Relaxed structures: P63/mmc MoS2(0001) on R-3m Ba3P2O8(0001)

3 cells of MoS2(0001) on 1 of Ba3P2O8(0001), with [01-10] along [1-210]; the film is strained by +1.4% and +1.4% in the plane and −0.2% along its normal. The learned potential PET-MAD placed the film on the substrate, for up to three pairs of terminations. DFT then relaxed up to 6 Å on each side of the interface, with the rest of the substrate held and the rest of the film rigid, and the same atoms of each slab alone.

The interface (9 Ba, 12 Mo, 24 O, 6 P and 24 S atoms), relaxed in r2SCAN+rVV10:
75
Lattice="5.575 0 0 -2.7875 4.8281 0 0 0 57.6" pbc="T T F"
Ba -2.787 4.827 7.044
O 2.78 0.162 7.471
O 1.535 2.341 7.478
O 4.044 2.331 7.479
P 2.786 1.609 8.014
Ba 0.001 3.222 9.515
O 2.785 1.602 9.557
O -2.787 4.827 9.569
P 0 0 11.109
O 0 1.455 11.631
O -1.528 4.101 11.631
O 1.528 4.101 11.631
Ba 2.787 1.609 12.171
Ba 0 3.219 13.896
O 1.26 0.727 14.437
O 4.315 0.727 14.437
O 2.788 3.373 14.437
P 0 0 14.967
O 0 0 16.501
Ba 2.787 1.609 16.517
O 0 3.219 16.534
P 0 3.219 18.068
O -1.26 2.491 18.598
O 1.26 2.491 18.598
O 0 4.673 18.598
Ba 0 0 19.138
Ba 2.787 1.609 20.864
O 0 1.759 21.405
O -1.264 3.947 21.402
O 1.263 3.947 21.402
P 0 3.219 21.921
O 2.787 1.613 23.506
O -0.001 3.222 23.462
Ba 2.788 4.822 23.529
P 2.787 1.608 25.05
O 1.541 0.864 25.585
O 4.053 0.898 25.585
O 2.768 3.057 25.591
Ba 0 3.215 25.987
S 0.931 1.569 29.004
S 3.712 3.182 29.005
S 0.931 4.795 29.006
Mo 2.787 1.573 30.546
Mo 2.787 4.791 30.546
Mo 0 3.181 30.55
S 0.929 1.571 32.089
S 3.715 3.182 32.089
S 0.929 4.792 32.089
S 2.787 1.567 35.191
S 0 3.176 35.191
S 2.787 4.786 35.191
Mo 0.928 1.567 36.736
Mo 3.715 3.177 36.736
Mo 0.928 4.786 36.736
S 2.786 1.567 38.281
S -0.002 3.176 38.281
S 2.786 4.786 38.281
S 0.927 1.568 41.381
S 3.714 3.178 41.381
S 0.927 4.787 41.381
Mo 2.786 1.567 42.925
Mo -0.001 3.176 42.925
Mo 2.786 4.786 42.925
S 0.927 1.567 44.47
S 3.715 3.176 44.47
S 0.927 4.785 44.47
S 2.786 1.568 47.515
S -0.002 3.177 47.515
S 2.786 4.787 47.515
Mo 0.926 1.567 49.06
Mo 3.713 3.176 49.06
Mo 0.926 4.785 49.06
S 2.785 1.567 50.605
S -0.002 3.176 50.605
S 2.785 4.786 50.605

The strained slab of P63/mmc MoS2(0001) alone (12 Mo and 24 S atoms), relaxed in r2SCAN+rVV10:
36
Lattice="5.575 0 0 -2.7875 4.8281 0 0 0 34.56" pbc="T T F"
S 0.929 1.561 6.492
S 3.717 3.17 6.492
S 0.929 4.779 6.492
Mo 2.788 1.561 8.032
Mo 0 3.17 8.032
Mo 2.788 4.779 8.032
S 0.929 1.561 9.573
S 3.717 3.17 9.573
S 0.929 4.779 9.573
S 2.786 1.561 12.64
S -0.002 3.17 12.64
S 2.786 4.78 12.64
Mo 0.926 1.561 14.184
Mo 3.714 3.171 14.184
Mo 0.926 4.78 14.184
S 2.785 1.561 15.73
S -0.003 3.17 15.73
S 2.785 4.78 15.73
S 0.925 1.562 18.829
S 3.713 3.172 18.829
S 0.925 4.781 18.829
Mo 2.785 1.561 20.374
Mo -0.003 3.17 20.374
Mo 2.785 4.78 20.374
S 0.926 1.56 21.919
S 3.714 3.17 21.919
S 0.926 4.779 21.919
S 2.784 1.562 24.964
S -0.003 3.171 24.964
S 2.784 4.781 24.964
Mo 0.925 1.561 26.509
Mo 3.712 3.17 26.509
Mo 0.925 4.779 26.509
S 2.784 1.561 28.053
S -0.004 3.17 28.053
S 2.784 4.78 28.053
